Relaxed crystal structures

KRu2S2 (I4/mmm), relaxed in r2SCAN:
{"group": "I4/mmm", "cell": {"a": 3.927, "c": 12.567}, "sites": [["K", "2a", 0, 0, 0], ["Ru", "4d", 0, 0.5, 0.25], ["S", "4e", 0, 0, 0.3469]]}

CsRu2Si2 (I4/mmm), relaxed in r2SCAN:
{"group": "I4/mmm", "cell": {"a": 4.27, "c": 13.74}, "sites": [["Cs", "2a", 0, 0, 0], ["Ru", "4d", 0, 0.5, 0.25], ["Si", "4e", 0, 0, 0.3155]]}

Ru2TlP2 (I4/mmm), relaxed in r2SCAN:
{"group": "I4/mmm", "cell": {"a": 3.999, "c": 12.999}, "sites": [["Tl", "2a", 0, 0, 0], ["Ru", "4d", 0, 0.5, 0.25], ["P", "4e", 0, 0, 0.336]]}

CsRu2Sb2 (I4/mmm), relaxed in r2SCAN:
{"group": "I4/mmm", "cell": {"a": 4.174, "c": 16.282}, "sites": [["Cs", "2a", 0, 0, 0], ["Ru", "4d", 0, 0.5, 0.25], ["Sb", "4e", 0, 0, 0.3446]]}

FrRu2P2 (I4/mmm), relaxed in r2SCAN:
{"group": "I4/mmm", "cell": {"a": 4.047, "c": 14.417}, "sites": [["Fr", "2a", 0, 0, 0], ["Ru", "4d", 0, 0.5, 0.25], ["P", "4e", 0, 0, 0.3258]]}

FrRu2P2 (P4/nmm), relaxed in r2SCAN:
{"group": "P4/nmm", "origin": 2, "cell": {"a": 4.021, "c": 14.607}, "sites": [["Fr", "2c", 0.25, 0.25, 0.2462], ["Ru", "2a", 0.75, 0.25, 0], ["Ru", "2c", 0.25, 0.25, 0.5779], ["P", "2b", 0.75, 0.25, 0.5], ["P", "2c", 0.25, 0.25, 0.9239]]}

FrRu2P2 (Amm2), relaxed in r2SCAN:
{"group": "Amm2", "cell": {"a": 4.051, "b": 4.045, "c": 15.224}, "sites": [["Fr", "2b", 0.5, 0, 0.73], ["Ru", "2b", 0.5, 0, 0.0006], ["Ru", "2a", 0, 0, 0.5], ["P", "2a", 0, 0, 0.0728], ["P", "2b", 0.5, 0, 0.4292]]}
